Relaxed structures: Fm-3m Al(100) on I4/mmm Sr2TiO4(001)

2 cells of Al(100) on 1 of Sr2TiO4(001), with [010] along [010]; the film is strained by −2.4% and −2.4% in the plane and +2.8% along its normal. The learned potential PET-MAD placed the film on the substrate, for up to three pairs of terminations. DFT then relaxed up to 6 Å on each side of the interface, with the rest of the substrate held and the rest of the film rigid, and the same atoms of each slab alone.

The interface (Al12O12Sr6Ti3), relaxed in r2SCAN+rVV10:
33
Lattice="3.8813 0 0 0 3.8813 0 0 0 43.2" pbc="T T F"
O 3.874 3.88 6.816
Sr 1.946 1.946 6.983
Ti 0.002 0.004 8.756
O 1.937 0.001 8.77
O 3.878 1.942 8.768
Sr 1.942 1.944 10.615
O 3.876 0.001 10.769
O 1.941 1.941 13.082
Sr 0 0 13.241
O 1.941 0 15.072
O 0 1.941 15.072
Ti 1.941 1.941 15.072
Sr 0 0 16.903
O 1.941 1.941 17.062
O 0.001 0.001 19.381
Sr 1.942 1.941 19.53
Ti 0.001 0.001 21.294
O 1.942 0.001 21.386
O 0.001 1.941 21.386
Sr 1.942 1.941 23.099
O 0.001 0.001 23.488
Al 0.002 0.002 25.307
Al 1.942 1.944 26.25
Al 1.942 0.004 28.114
Al 0.002 1.944 28.114
Al 0.002 0.004 30.156
Al 1.942 1.945 30.228
Al 1.942 0.004 32.239
Al 0.002 1.945 32.239
Al 0.001 0.003 34.296
Al 1.942 1.944 34.296
Al 1.943 0.002 36.361
Al 0.003 1.942 36.361

The strained slab of Fm-3m Al(100) alone (Al12), relaxed in r2SCAN+rVV10:
12
Lattice="3.8813 0 0 0 3.8813 0 0 0 24" pbc="T T F"
Al 0.004 0.006 6.88
Al 1.944 1.947 6.88
Al 1.944 0.006 8.923
Al 0.004 1.947 8.923
Al 0.003 0.006 10.953
Al 1.944 1.946 10.953
Al 1.943 0.006 13.024
Al 0.003 1.946 13.024
Al 0.002 0.005 15.08
Al 1.943 1.946 15.08
Al 1.944 0.004 17.145
Al 0.004 1.944 17.145
